Relaxed crystal structures

Ti2Ni3Si (P63/mmc), relaxed in PBEsol:
{"group": "P6_3/mmc", "cell": {"a": 4.765, "c": 7.453}, "sites": [["Ti", "4f", "1/3", "2/3", 0.0538], ["Ni", "6h", 0.8305, 0.661, 0.25], ["Si", "2a", 0, 0, 0]]}

Ti3Ni4Al2 (P-3m1), relaxed in r2SCAN:
{"group": "P-3m1", "cell": {"a": 4.132, "c": 7.881}, "sites": [["Ti", "1a", 0, 0, 0], ["Ti", "2d", "1/3", "2/3", 0.4202], ["Ni", "2c", 0, 0, 0.335], ["Ni", "2d", "1/3", "2/3", 0.093], ["Al", "2d", "1/3", "2/3", 0.7827]]}

Ti2NiSi2 (C2/m), relaxed in r2SCAN:
{"group": "C2/m", "cell": {"a": 9.421, "b": 3.725, "c": 8.92, "beta": 117.95}, "sites": [["Ti", "4i", 0.0064, 0, 0.1774], ["Ti", "4i", 0.1868, 0, 0.5995], ["Ni", "4i", 0.2834, 0, 0.1396], ["Si", "4i", 0.3586, 0, 0.9285], ["Si", "4i", 0.4759, 0, 0.6187]]}

Ti3NiZn2 (P4mm), relaxed in r2SCAN:
{"group": "P4mm", "cell": {"a": 3.096, "c": 9.17}, "sites": [["Ti", "1a", 0, 0, 0], ["Ti", "1a", 0, 0, 0.35], ["Ti", "1b", 0.5, 0.5, 0.5387], ["Ni", "1b", 0.5, 0.5, 0.8595], ["Zn", "1a", 0, 0, 0.7117], ["Zn", "1b", 0.5, 0.5, 0.1736]]}

Ti3NiZn2 (P4/mmm), relaxed in r2SCAN:
{"group": "P4/mmm", "cell": {"a": 3.064, "c": 9.453}, "sites": [["Ni", "1a", 0, 0, 0], ["Ti", "2h", 0.5, 0.5, 0.1519], ["Zn", "2g", 0, 0, 0.3253], ["Ti", "1d", 0.5, 0.5, 0.5]]}

Ti2NiSi2 (P4/mbm), relaxed in r2SCAN:
{"group": "P4/mbm", "cell": {"a": 5.964, "c": 3.86}, "sites": [["Ni", "2a", 0, 0, 0], ["Ti", "4h", 0.1677, 0.6677, 0.5], ["Si", "4g", 0.3617, 0.8617, 0]]}
